Relaxed surfaces of SeS4Ge5 (R3m)

Miller indices refer to the conventional cell with roughly a = 3.8 Å, c = 49.6 Å. A slab's termination, or an adsorbate's site, needn't be the most stable one. Unless it was free, the lattice is the bulk crystal's, which may come from another functional.

A (1 0 -1 25) slab (30 Ge, 24 S and 6 Se atoms), relaxed in r2SCAN with the first 20 atoms held:
60
Lattice="3.7575 0 0 -1.8787 32.5925 0 0 0 23.5183" pbc="T T F"
Ge 0 0.191 10.56
Ge 1.879 6.675 10.612
Ge 0 26.265 10.561
Ge 0 13.161 10.661
Ge 1.879 19.639 10.721
S 0 5.081 11.048
S 0 31.191 10.994
S 1.879 11.567 11.096
Se 1.879 24.585 11.124
S 0 18.048 11.153
Ge 1.879 2.898 12.366
Ge 0 9.383 12.417
Ge 1.879 28.972 12.366
Ge 1.879 15.868 12.466
Ge 0 22.347 12.526
S 0 1.306 12.799
S 1.879 7.788 12.853
S 0 14.274 12.902
Se 0 27.293 12.929
S 1.879 20.755 12.958
Ge 0 20.518 7.179
Ge 1.879 1.161 7.286
Ge 0 7.648 7.34
Ge 1.879 27.217 7.277
Ge 1.879 14.117 7.407
Se 1.879 18.936 7.736
S 1.879 32.308 7.82
S 1.879 6.2 7.866
S 0 12.666 7.923
S 0 25.781 7.852
Ge 1.879 23.424 8.826
Ge 0 30.027 8.841
Ge 0 3.915 8.892
Ge 1.879 10.393 8.949
Ge 0 16.842 9.018
S 1.879 28.47 9.422
S 1.879 2.357 9.473
S 0 8.834 9.535
Se 0 21.77 9.477
S 1.879 15.279 9.616
Ge 0 5.594 13.963
Ge 1.879 12.028 14.04
Ge 0 31.688 14.006
Ge 0 18.508 14.092
Ge 1.879 25.02 14.148
S 1.879 4.095 14.526
S 0 10.528 14.61
S 1.879 17.016 14.667
S 0 23.492 14.688
Se 1.879 30.091 14.69
Ge 0 1.889 15.423
Ge 1.879 8.246 15.494
Ge 0 14.719 15.538
Ge 1.879 21.204 15.612
Ge 0 27.715 15.659
S 0 6.788 16.038
S 1.879 13.262 16.089
S 0 19.748 16.146
Se 1.879 0.359 16.189
S 1.879 26.245 16.194
